Relaxed structures from a DFT study of Cu substituting for Al at the metastable form of the coincidence interface of Al-terminated θ-CuAl2(001) with Ta-terminated WC-type TaN(0001)

They can include metastable forms and reference structures, such as a clean host or a free molecule. Learned potentials proposed many of the starting structures, and made any amorphous part.

A periodic cell (Al61Cu32N45Ta60), relaxed in r2SCAN with the first 48 atoms held:
198
Lattice="6.0007 6.0007 0 -12.0015 6.0007 0 -0.606 -0.1212 23.9864" pbc="T T T"
Cu -1.66 2.664 0.039
Cu 0.031 4.351 0.043
Al -8.391 5.079 0.221
Al -3.814 6.517 0.208
Al -0.982 6.486 0.233
Al 1.763 6.913 0.218
Al -7.09 9.76 0.18
Al -3.794 3.675 0.252
Al -6.525 7.131 0.318
Al -4.448 9.22 0.32
Al 0.665 2.027 0.424
Al 2.387 4.179 0.419
Al 4.504 6.298 0.414
Al -0.2 8.895 1.339
N -9.244 5.205 20.308
N -4.458 6.418 20.344
N -7.236 7.208 20.335
N -5.248 9.198 20.336
N -0.849 2.811 20.407
N -3.647 3.6 20.357
N -6.449 4.395 20.377
N 1.171 4.793 20.398
N -1.64 5.608 20.356
N -12.043 5.995 20.354
N 3.167 6.791 20.399
N 0.359 7.603 20.383
N -10.034 8.004 20.353
N -2.434 8.411 20.378
N -8.046 10.007 20.364
Ta -4.007 1.992 21.831
Ta -2.058 4.021 21.84
Ta -4.83 4.807 21.794
Ta -7.667 5.622 21.779
Ta -0.032 5.969 21.827
Ta -10.415 6.375 21.762
Ta -2.847 6.792 21.793
Ta -8.406 8.381 21.798
Ta -3.663 9.628 21.781
Ta -6.42 10.367 21.802
Ta -1.217 1.165 21.878
Ta 0.796 3.179 21.876
Ta 2.786 5.175 21.927
Ta -5.641 7.603 21.858
Ta -0.816 8.777 21.917
Cu -6.507 4.689 23.848
Cu -2.725 8.471 23.845
Cu -11.469 5.581 23.948
Cu -9.609 7.434 23.943
Cu -5.795 10.902 1.939
Cu -2.832 2.01 1.968
Cu 0.649 5.53 1.985
Cu -8.248 8.462 1.966
Cu -5.295 5.33 2.056
Cu -2.604 8.037 2.067
Al -1.302 3.975 2.457
Al -9.687 6.34 2.545
Al -0.562 1.184 3.011
Al 1.476 3.236 3.037
Al -7.697 4.393 3.22
Al -4.538 9.194 3.247
Al -3.226 5.974 3.343
Al -6.491 7.252 3.27
Al -4.545 3.223 3.372
Al 2.5 6.186 3.408
Al -0.506 7.288 3.401
Al -7.663 10.33 3.357
Cu -2.473 2.294 4.333
Cu -8.608 8.135 4.33
Cu -5.491 11.27 4.295
Cu 0.408 5.194 4.35
Cu -5.537 5.257 4.415
Cu -2.547 8.258 4.453
Al -0.436 3.173 5.546
Al -10.619 7.246 5.542
Al -4.573 7.298 5.547
Al -6.565 9.165 5.509
Al -6.525 3.225 5.585
Al 2.454 4.227 5.604
Al -3.42 4.318 5.644
Al -7.619 6.132 5.625
Al 4.443 6.21 5.562
Al 1.402 7.324 5.647
Al -3.504 10.289 5.603
Al -1.625 6.256 5.715
Cu -2.473 2.237 6.716
Cu -5.583 11.25 6.732
Cu 0.441 5.239 6.756
Cu -5.457 5.277 6.786
Cu -8.63 8.17 6.762
Cu -2.597 8.317 6.973
Al -4.939 8.992 7.647
Al -7.693 10.256 7.835
Al -4.474 3.261 7.947
Al -0.474 7.451 7.878
Al -7.315 4.259 7.976
Al -1.574 4.277 7.994
Al -9.523 6.126 8.028
Al 2.427 6.221 8.047
Al -3.478 6.307 8.097
Al -6.683 7.085 8.053
Al -0.422 1.191 8.161
Al 1.395 3.329 8.177
Cu -2.51 2.235 9.041
Cu 0.193 5.544 9.125
Cu -5.578 10.892 9.114
Cu -5.37 5.177 9.243
Cu -8.533 8.271 9.201
Cu -3.26 9.698 9.18
Al -3.729 3.598 10.739
Al -7.82 10.136 10.714
Al 1.703 1.926 10.801
Al -0.896 2.847 10.795
Al -6.973 4.194 10.784
Al -1.657 5.606 10.793
Al -4.292 6.558 10.841
Al -7.057 6.982 10.756
Al 0.276 7.555 10.77
Al -5.137 9.154 10.815
Al 1.373 4.633 10.878
Al -9.471 5.393 10.859
Al 3.164 6.768 10.866
Cu -2.361 8.137 10.903
Cu -0.19 0.232 10.966
Ta -4.057 1.985 13.087
Ta 0.755 3.196 13.111
Ta -2.051 3.996 13.084
Ta -4.862 4.793 13.072
Ta 2.787 5.191 13.105
Ta -7.649 5.6 13.085
Ta -0.023 5.97 13.137
Ta -10.442 6.411 13.141
Ta -2.817 6.774 13.131
Ta -5.631 7.602 13.079
Ta -8.432 8.407 13.06
Ta -0.83 8.771 13.111
Ta -3.605 9.592 13.105
Ta -6.408 10.402 13.1
Ta -1.248 1.209 13.156
N -0.853 2.812 14.591
N -3.661 3.605 14.559
N -6.449 4.401 14.559
N 1.169 4.795 14.589
N -9.244 5.202 14.571
N -1.636 5.595 14.584
N -12.052 6.008 14.584
N -4.449 6.397 14.56
N 3.15 6.801 14.588
N -7.247 7.216 14.551
N 0.356 7.588 14.583
N -10.035 8.018 14.571
N -2.435 8.391 14.575
N -5.228 9.208 14.559
N -8.032 9.998 14.559
Ta -1.243 1.201 16.029
Ta -4.042 1.997 16.017
Ta 0.762 3.201 16.026
Ta -2.043 3.998 16.017
Ta -4.842 4.797 16
Ta 2.764 5.198 16.025
Ta -7.638 5.601 15.997
Ta -0.035 5.994 16.026
Ta -10.439 6.403 16.012
Ta -2.839 6.794 16.015
Ta -5.638 7.6 15.996
Ta -8.436 8.402 15.999
Ta -0.837 8.796 16.015
Ta -3.635 9.598 16.002
Ta -6.437 10.4 16.006
N -0.843 2.803 17.484
N -3.644 3.598 17.469
N -6.442 4.398 17.462
N 1.162 4.8 17.486
N -9.239 5.202 17.451
N -1.641 5.599 17.475
N -12.046 6.004 17.466
N -4.444 6.401 17.459
N 3.158 6.801 17.486
N -7.24 7.203 17.45
N 0.36 7.601 17.479
N -10.042 8.009 17.464
N -2.437 8.4 17.466
N -5.241 9.201 17.454
N -8.043 10.005 17.465
Ta -1.24 1.201 18.945
Ta -4.04 1.996 18.935
Ta 0.76 3.2 18.944
Ta -2.039 3.998 18.93
Ta -4.841 4.797 18.914
Ta 2.762 5.199 18.946
Ta -7.637 5.597 18.899
Ta -0.035 5.999 18.936
Ta -10.441 6.402 18.901
Ta -2.837 6.8 18.917
Ta -5.639 7.6 18.907
Ta -8.438 8.402 18.909
Ta -0.837 8.799 18.938
Ta -3.636 9.598 18.901
Ta -6.44 10.4 18.911

A periodic cell (Al61Cu32N45Ta60), relaxed in r2SCAN with the first 48 atoms held:
198
Lattice="6.0007 6.0007 0 -12.0015 6.0007 0 -0.606 -0.1212 23.9864" pbc="T T T"
Cu -1.66 2.664 0.039
Cu 0.031 4.351 0.043
Al -8.391 5.079 0.221
Al -3.814 6.517 0.208
Al -0.982 6.486 0.233
Al 1.763 6.913 0.218
Al -7.09 9.76 0.18
Al -3.794 3.675 0.252
Al -6.525 7.131 0.318
Al -4.448 9.22 0.32
Al 0.665 2.027 0.424
Al 2.387 4.179 0.419
Al 4.504 6.298 0.414
Al -0.2 8.895 1.339
N -9.244 5.205 20.308
N -4.458 6.418 20.344
N -7.236 7.208 20.335
N -5.248 9.198 20.336
N -0.849 2.811 20.407
N -3.647 3.6 20.357
N -6.449 4.395 20.377
N 1.171 4.793 20.398
N -1.64 5.608 20.356
N -12.043 5.995 20.354
N 3.167 6.791 20.399
N 0.359 7.603 20.383
N -10.034 8.004 20.353
N -2.434 8.411 20.378
N -8.046 10.007 20.364
Ta -4.007 1.992 21.831
Ta -2.058 4.021 21.84
Ta -4.83 4.807 21.794
Ta -7.667 5.622 21.779
Ta -0.032 5.969 21.827
Ta -10.415 6.375 21.762
Ta -2.847 6.792 21.793
Ta -8.406 8.381 21.798
Ta -3.663 9.628 21.781
Ta -6.42 10.367 21.802
Ta -1.217 1.165 21.878
Ta 0.796 3.179 21.876
Ta 2.786 5.175 21.927
Ta -5.641 7.603 21.858
Ta -0.816 8.777 21.917
Cu -6.507 4.689 23.848
Cu -2.725 8.471 23.845
Cu -11.469 5.581 23.948
Cu -9.609 7.434 23.943
Cu -5.798 10.913 1.94
Cu -2.839 2.016 1.97
Cu 0.633 5.54 1.987
Cu -8.263 8.473 1.96
Cu -5.309 5.346 2.057
Cu -2.612 8.063 2.07
Al -1.321 3.989 2.467
Al -9.698 6.352 2.549
Al -0.574 1.197 3.011
Al 1.456 3.248 3.034
Al -7.705 4.408 3.223
Al -3.228 5.989 3.334
Al -6.508 7.27 3.262
Al -4.551 9.211 3.252
Al -7.68 10.347 3.34
Al -4.553 3.237 3.368
Al 2.481 6.196 3.412
Al -0.514 7.306 3.413
Cu -2.492 2.297 4.34
Cu -8.63 8.152 4.318
Cu -5.515 11.283 4.301
Cu 0.389 5.207 4.355
Cu -5.543 5.278 4.414
Cu -2.558 8.275 4.457
Al -0.46 3.185 5.541
Al -10.639 7.26 5.538
Al -4.592 7.328 5.525
Al -6.602 9.19 5.491
Al -6.536 3.248 5.587
Al 2.425 4.238 5.602
Al -3.437 4.32 5.633
Al -7.641 6.153 5.603
Al 4.421 6.221 5.561
Al -3.522 10.317 5.603
Al -1.655 6.268 5.722
Al 1.384 7.331 5.657
Cu -2.494 2.241 6.728
Cu -5.612 11.277 6.747
Cu 0.414 5.248 6.77
Cu -5.453 5.319 6.775
Cu -8.661 8.186 6.756
Cu -2.611 8.347 6.968
Al -5.003 8.998 7.607
Al -7.743 10.279 7.828
Al -4.519 3.29 7.937
Al -0.487 7.448 7.881
Al -7.306 4.277 7.996
Al -1.636 4.31 7.96
Al -6.737 7.098 8.019
Al -9.573 6.172 8.057
Al 2.369 6.239 8.085
Al -0.498 1.168 8.235
Al 1.344 3.295 8.162
Al -3.478 6.467 8.291
Cu -2.582 2.286 9.058
Cu -3.32 9.734 9.084
Cu -5.628 10.853 9.134
Cu -5.39 5.256 9.185
Cu 0.126 5.518 9.158
Cu -8.543 8.284 9.211
Al -3.762 3.682 10.742
Al -6.96 6.968 10.738
Al 0.359 7.512 10.738
Al -7.793 10.13 10.707
Al -0.896 2.869 10.783
Al -6.749 4.275 10.828
Al 1.421 4.599 10.846
Al -1.747 5.584 10.786
Al -10.308 7.883 10.79
Al -5.115 9.058 10.795
Al -9.412 5.338 10.868
Cu -4.228 6.451 10.891
Al 3.208 6.764 10.861
Al -2.475 8.256 10.861
Cu -0.189 0.217 10.981
Ta -8.422 8.395 13.043
Ta -4.052 1.985 13.082
Ta 0.761 3.193 13.102
Ta -2.046 3.991 13.093
Ta -4.85 4.789 13.092
Ta 2.79 5.189 13.097
Ta -7.644 5.595 13.087
Ta -0.032 5.972 13.111
Ta -10.434 6.405 13.138
Ta -2.819 6.778 13.141
Ta -5.619 7.594 13.082
Ta -0.833 8.773 13.093
Ta -3.615 9.598 13.141
Ta -6.401 10.394 13.097
Ta -1.243 1.21 13.155
N -7.242 7.21 14.547
N -8.03 9.995 14.55
N -0.847 2.81 14.589
N -3.655 3.6 14.566
N -6.446 4.397 14.561
N 1.169 4.796 14.575
N -9.242 5.206 14.584
N -1.634 5.592 14.583
N -12.048 6.004 14.579
N -4.442 6.396 14.564
N 3.153 6.8 14.583
N 0.358 7.584 14.572
N -10.032 8.015 14.564
N -2.432 8.394 14.583
N -5.231 9.205 14.569
Ta -1.24 1.199 16.028
Ta -4.04 1.994 16.014
Ta 0.764 3.2 16.02
Ta -2.039 3.995 16.018
Ta -4.839 4.794 16.004
Ta 2.765 5.197 16.019
Ta -7.636 5.6 16
Ta -0.033 5.993 16.02
Ta -10.438 6.403 16.011
Ta -2.835 6.793 16.018
Ta -5.637 7.598 15.998
Ta -8.434 8.401 15.994
Ta -0.835 8.794 16.015
Ta -3.633 9.597 16.011
Ta -6.437 10.399 16.005
N -0.84 2.802 17.483
N -3.641 3.596 17.47
N -6.44 4.396 17.462
N 1.163 4.8 17.482
N -9.238 5.202 17.453
N -1.637 5.598 17.474
N -12.046 6.003 17.466
N -4.442 6.4 17.461
N 3.159 6.799 17.483
N -7.239 7.203 17.45
N 0.361 7.599 17.476
N -10.04 8.009 17.461
N -2.434 8.399 17.469
N -5.241 9.2 17.456
N -8.043 10.004 17.462
Ta -1.239 1.2 18.944
Ta -4.039 1.995 18.934
Ta 0.761 3.2 18.942
Ta -2.038 3.997 18.93
Ta -4.84 4.796 18.915
Ta 2.763 5.199 18.944
Ta -7.636 5.597 18.9
Ta -0.034 5.998 18.934
Ta -10.44 6.402 18.901
Ta -2.836 6.799 18.918
Ta -5.638 7.599 18.908
Ta -8.438 8.402 18.908
Ta -0.836 8.798 18.939
Ta -3.635 9.598 18.904
Ta -6.44 10.4 18.911

A periodic cell (Al61Cu32N45Ta60), relaxed in r2SCAN with the first 48 atoms held:
198
Lattice="6.0007 6.0007 0 -12.0015 6.0007 0 -0.606 -0.1212 23.9864" pbc="T T T"
Cu -1.66 2.664 0.039
Cu 0.031 4.351 0.043
Al -8.391 5.079 0.221
Al -3.814 6.517 0.208
Al -0.982 6.486 0.233
Al 1.763 6.913 0.218
Al -7.09 9.76 0.18
Al -3.794 3.675 0.252
Al -6.525 7.131 0.318
Al -4.448 9.22 0.32
Al 0.665 2.027 0.424
Al 2.387 4.179 0.419
Al 4.504 6.298 0.414
Al -0.2 8.895 1.339
N -9.244 5.205 20.308
N -4.458 6.418 20.344
N -7.236 7.208 20.335
N -5.248 9.198 20.336
N -0.849 2.811 20.407
N -3.647 3.6 20.357
N -6.449 4.395 20.377
N 1.171 4.793 20.398
N -1.64 5.608 20.356
N -12.043 5.995 20.354
N 3.167 6.791 20.399
N 0.359 7.603 20.383
N -10.034 8.004 20.353
N -2.434 8.411 20.378
N -8.046 10.007 20.364
Ta -4.007 1.992 21.831
Ta -2.058 4.021 21.84
Ta -4.83 4.807 21.794
Ta -7.667 5.622 21.779
Ta -0.032 5.969 21.827
Ta -10.415 6.375 21.762
Ta -2.847 6.792 21.793
Ta -8.406 8.381 21.798
Ta -3.663 9.628 21.781
Ta -6.42 10.367 21.802
Ta -1.217 1.165 21.878
Ta 0.796 3.179 21.876
Ta 2.786 5.175 21.927
Ta -5.641 7.603 21.858
Ta -0.816 8.777 21.917
Cu -6.507 4.689 23.848
Cu -2.725 8.471 23.845
Cu -11.469 5.581 23.948
Cu -9.609 7.434 23.943
Cu -5.748 10.849 1.934
Cu -2.792 1.967 1.985
Cu 0.682 5.495 2.006
Cu -8.196 8.421 1.964
Cu -5.233 5.265 2.06
Cu -2.554 7.97 2.07
Al -1.256 3.925 2.457
Al -9.642 6.299 2.559
Al -0.508 1.129 3.017
Al 1.534 3.202 3.039
Al -7.664 4.339 3.255
Al -6.435 7.178 3.267
Al -4.491 9.118 3.25
Al -7.619 10.297 3.346
Al -4.484 3.17 3.384
Al -3.182 5.917 3.367
Al 2.542 6.144 3.432
Al -0.459 7.24 3.417
Cu -8.541 8.086 4.322
Cu -5.421 11.203 4.283
Cu -2.401 2.243 4.365
Cu 0.464 5.136 4.396
Cu -5.477 5.181 4.43
Cu -2.5 8.184 4.474
Al -10.528 7.157 5.519
Al -6.476 9.095 5.45
Al -0.345 3.102 5.614
Al 2.507 4.178 5.615
Al -7.548 6.064 5.638
Al 4.518 6.14 5.554
Al -4.505 7.189 5.574
Al -0.478 9.138 5.605
Al -3.429 10.202 5.644
Al -3.334 4.231 5.694
Al -1.546 6.187 5.737
Al 1.467 7.262 5.692
Cu -8.539 8.117 6.736
Cu -5.492 11.146 6.718
Cu -2.366 2.146 6.773
Cu -5.403 5.136 6.796
Cu 0.506 5.182 6.854
Cu -2.553 8.228 7.022
Al -5.01 8.84 7.663
Al -7.629 10.237 7.773
Al -0.415 7.305 7.934
Al -0.234 1.166 8
Al -4.312 3.06 8.017
Al -9.46 6.13 8.04
Al -7.183 4.058 8.1
Al -1.434 4.149 8.098
Al -3.35 6.139 8.055
Al 2.484 6.183 8.059
Al 1.5 3.341 8.243
Al -6.633 6.876 8.153
Cu -3.336 9.762 9.015
Cu -8.452 8.27 9.141
Cu -5.58 10.897 9.125
Cu -2.206 2.007 9.167
Cu -5.159 4.988 9.191
Cu 0.291 5.493 9.37
Al -0.694 3.177 10.732
Al -3.588 3.507 10.744
Al -7.815 10.167 10.69
Cu -0.387 0.423 10.811
Al -1.766 5.683 10.764
Al -4.442 6.494 10.84
Al 2.772 6.614 10.816
Al -7.194 7.125 10.832
Al 0.242 7.675 10.769
Al -10.24 7.83 10.765
Al -5.168 9.165 10.811
Cu 1.686 4.277 10.869
Al -6.682 4.403 10.87
Al -9.388 5.284 10.87
Al -2.464 8.404 10.867
Ta -1.279 1.238 13.098
Ta -4.072 2.002 13.087
Ta 0.756 3.183 13.116
Ta -2.057 4.021 13.074
Ta -4.852 4.798 13.097
Ta 2.789 5.19 13.114
Ta -7.659 5.617 13.098
Ta -0.027 5.977 13.057
Ta -10.459 6.414 13.107
Ta -2.842 6.801 13.117
Ta -5.649 7.614 13.09
Ta -8.45 8.424 13.074
Ta -0.851 8.795 13.112
Ta -3.64 9.611 13.141
Ta -6.426 10.419 13.079
N -0.864 2.819 14.574
N -3.662 3.612 14.565
N -6.454 4.41 14.567
N 1.158 4.801 14.563
N -9.258 5.22 14.578
N -1.638 5.612 14.557
N -12.074 6.031 14.564
N -4.455 6.409 14.566
N 3.141 6.816 14.575
N -7.255 7.222 14.561
N 0.343 7.59 14.561
N -10.048 8.019 14.568
N -2.447 8.404 14.584
N -5.253 9.218 14.57
N -8.041 10.011 14.56
Ta -1.251 1.21 16.014
Ta -4.049 2.003 16.011
Ta 0.752 3.209 16.016
Ta -2.048 4.006 16.008
Ta -4.847 4.804 16.006
Ta 2.754 5.208 16.016
Ta -7.646 5.608 16.005
Ta -0.043 6.002 16.005
Ta -10.451 6.412 16.004
Ta -2.843 6.802 16.012
Ta -5.646 7.608 16.003
Ta -8.445 8.409 16
Ta -0.844 8.802 16.016
Ta -3.645 9.607 16.01
Ta -6.448 10.412 16.001
N -0.848 2.809 17.477
N -3.647 3.603 17.467
N -6.446 4.402 17.463
N 1.155 4.807 17.478
N -9.247 5.209 17.452
N -1.643 5.604 17.467
N -12.054 6.012 17.461
N -4.447 6.406 17.46
N 3.152 6.807 17.479
N -7.246 7.209 17.453
N 0.355 7.604 17.472
N -10.049 8.014 17.46
N -2.441 8.405 17.466
N -5.249 9.208 17.456
N -8.05 10.012 17.462
Ta -1.243 1.204 18.94
Ta -4.042 1.998 18.931
Ta 0.757 3.204 18.939
Ta -2.041 4.001 18.927
Ta -4.843 4.799 18.915
Ta 2.759 5.203 18.942
Ta -7.639 5.6 18.901
Ta -0.038 6.002 18.93
Ta -10.445 6.406 18.899
Ta -2.839 6.802 18.916
Ta -5.642 7.602 18.909
Ta -8.442 8.406 18.908
Ta -0.839 8.8 18.938
Ta -3.639 9.601 18.903
Ta -6.444 10.404 18.91

A periodic cell (Al61Cu32N45Ta60), relaxed in r2SCAN with the first 48 atoms held:
198
Lattice="6.0007 6.0007 0 -12.0015 6.0007 0 -0.606 -0.1212 23.9864" pbc="T T T"
Cu -1.66 2.664 0.039
Cu 0.031 4.351 0.043
Al -8.391 5.079 0.221
Al -3.814 6.517 0.208
Al -0.982 6.486 0.233
Al 1.763 6.913 0.218
Al -7.09 9.76 0.18
Al -3.794 3.675 0.252
Al -6.525 7.131 0.318
Al -4.448 9.22 0.32
Al 0.665 2.027 0.424
Al 2.387 4.179 0.419
Al 4.504 6.298 0.414
Al -0.2 8.895 1.339
N -9.244 5.205 20.308
N -4.458 6.418 20.344
N -7.236 7.208 20.335
N -5.248 9.198 20.336
N -0.849 2.811 20.407
N -3.647 3.6 20.357
N -6.449 4.395 20.377
N 1.171 4.793 20.398
N -1.64 5.608 20.356
N -12.043 5.995 20.354
N 3.167 6.791 20.399
N 0.359 7.603 20.383
N -10.034 8.004 20.353
N -2.434 8.411 20.378
N -8.046 10.007 20.364
Ta -4.007 1.992 21.831
Ta -2.058 4.021 21.84
Ta -4.83 4.807 21.794
Ta -7.667 5.622 21.779
Ta -0.032 5.969 21.827
Ta -10.415 6.375 21.762
Ta -2.847 6.792 21.793
Ta -8.406 8.381 21.798
Ta -3.663 9.628 21.781
Ta -6.42 10.367 21.802
Ta -1.217 1.165 21.878
Ta 0.796 3.179 21.876
Ta 2.786 5.175 21.927
Ta -5.641 7.603 21.858
Ta -0.816 8.777 21.917
Cu -6.507 4.689 23.848
Cu -2.725 8.471 23.845
Cu -11.469 5.581 23.948
Cu -9.609 7.434 23.943
Cu -5.802 10.907 1.939
Cu -2.837 2.009 1.967
Cu -5.302 5.33 2.05
Cu 0.631 5.535 1.981
Cu -8.257 8.462 1.958
Cu -2.621 8.045 2.062
Al -1.322 3.978 2.449
Al -9.7 6.338 2.546
Al -0.577 1.186 3.017
Al 1.456 3.232 3.023
Al -7.723 4.385 3.214
Al -4.564 9.187 3.245
Al -3.235 5.969 3.335
Al -6.516 7.243 3.261
Al -7.684 10.333 3.339
Al -4.56 3.215 3.369
Al 2.478 6.181 3.398
Al -0.525 7.293 3.398
Cu -2.507 2.275 4.338
Cu 0.374 5.178 4.335
Cu -8.636 8.129 4.311
Cu -5.521 11.257 4.298
Cu -5.565 5.244 4.395
Cu -2.572 8.252 4.447
Al -0.47 3.145 5.526
Al -10.645 7.233 5.525
Al -4.605 7.289 5.519
Al -6.603 9.156 5.485
Al -6.561 3.209 5.592
Al 2.418 4.207 5.586
Al -3.44 4.31 5.637
Al -7.661 6.12 5.598
Al 4.411 6.194 5.554
Al 1.357 7.304 5.639
Al -3.538 10.28 5.604
Al -1.646 6.257 5.707
Cu -2.516 2.205 6.721
Cu 0.404 5.211 6.732
Cu -5.503 5.258 6.744
Cu -8.67 8.156 6.745
Cu -5.617 11.246 6.736
Cu -2.635 8.318 6.97
Al -5.027 8.948 7.621
Al -7.736 10.245 7.813
Al -4.556 3.202 7.901
Al -0.547 7.39 7.946
Al -7.306 4.206 8.045
Al -1.599 4.206 7.973
Al -9.565 6.133 8.039
Al 2.367 6.193 8.038
Al -3.464 6.274 8.026
Al -6.749 7.041 8.038
Al -0.504 1.158 8.212
Al 1.335 3.265 8.155
Cu -2.62 2.222 9.055
Cu -5.323 5.196 9.134
Cu 0.169 5.439 9.09
Cu -3.359 9.714 9.093
Cu -5.644 10.866 9.111
Cu -8.561 8.279 9.183
Al -7.837 10.144 10.709
Al -0.921 2.837 10.768
Al -3.797 3.55 10.766
Al -1.603 5.59 10.785
Al -4.348 6.478 10.842
Al -7.108 7.055 10.766
Cu 0.281 7.421 10.799
Al -10.306 7.892 10.796
Al -2.319 8.299 10.837
Al -5.145 9.17 10.83
Al -6.65 4.317 10.857
Al 1.355 4.627 10.877
Al -9.381 5.338 10.862
Al 3.095 6.76 10.873
Cu -0.208 0.219 10.972
Ta -4.045 1.986 13.12
Ta 0.756 3.189 13.104
Ta -2.037 4.003 13.077
Ta -4.832 4.796 13.109
Ta 2.788 5.186 13.107
Ta -7.639 5.604 13.087
Ta -0.015 5.988 13.127
Ta -10.435 6.401 13.133
Ta -2.818 6.786 13.115
Ta -5.627 7.599 13.08
Ta -8.434 8.407 13.069
Ta -0.809 8.779 13.098
Ta -3.608 9.595 13.134
Ta -6.414 10.398 13.106
Ta -1.247 1.21 13.152
N -0.85 2.813 14.588
N -3.646 3.604 14.571
N -6.439 4.403 14.565
N 1.168 4.799 14.581
N -9.239 5.205 14.578
N -1.629 5.603 14.576
N -12.049 6.007 14.58
N -4.439 6.407 14.572
N 3.156 6.8 14.591
N -7.242 7.215 14.553
N 0.362 7.591 14.588
N -10.035 8.014 14.57
N -2.426 8.394 14.575
N -5.231 9.208 14.566
N -8.032 9.998 14.566
Ta -1.239 1.201 16.029
Ta -4.036 1.997 16.023
Ta 0.764 3.201 16.023
Ta -2.037 4 16.017
Ta -4.835 4.799 16.009
Ta 2.766 5.198 16.026
Ta -7.633 5.601 16.001
Ta -0.032 5.995 16.025
Ta -10.437 6.403 16.012
Ta -2.833 6.798 16.015
Ta -5.634 7.601 16.001
Ta -8.434 8.401 16.002
Ta -0.832 8.798 16.016
Ta -3.632 9.599 16.008
Ta -6.435 10.401 16.009
N -0.84 2.804 17.483
N -3.639 3.6 17.473
N -6.439 4.398 17.464
N 1.163 4.8 17.485
N -9.237 5.203 17.452
N -1.637 5.6 17.474
N -12.045 6.005 17.467
N -4.44 6.403 17.462
N 3.161 6.801 17.487
N -7.238 7.204 17.452
N 0.362 7.602 17.48
N -10.041 8.009 17.463
N -2.433 8.401 17.467
N -5.239 9.202 17.456
N -8.042 10.005 17.466
Ta -1.238 1.201 18.945
Ta -4.038 1.996 18.937
Ta 0.762 3.2 18.943
Ta -2.037 3.999 18.931
Ta -4.839 4.798 18.917
Ta 2.763 5.199 18.947
Ta -7.635 5.598 18.901
Ta -0.034 5.999 18.936
Ta -10.44 6.402 18.901
Ta -2.835 6.801 18.918
Ta -5.638 7.6 18.909
Ta -8.438 8.402 18.91
Ta -0.835 8.799 18.939
Ta -3.634 9.598 18.903
Ta -6.439 10.4 18.913
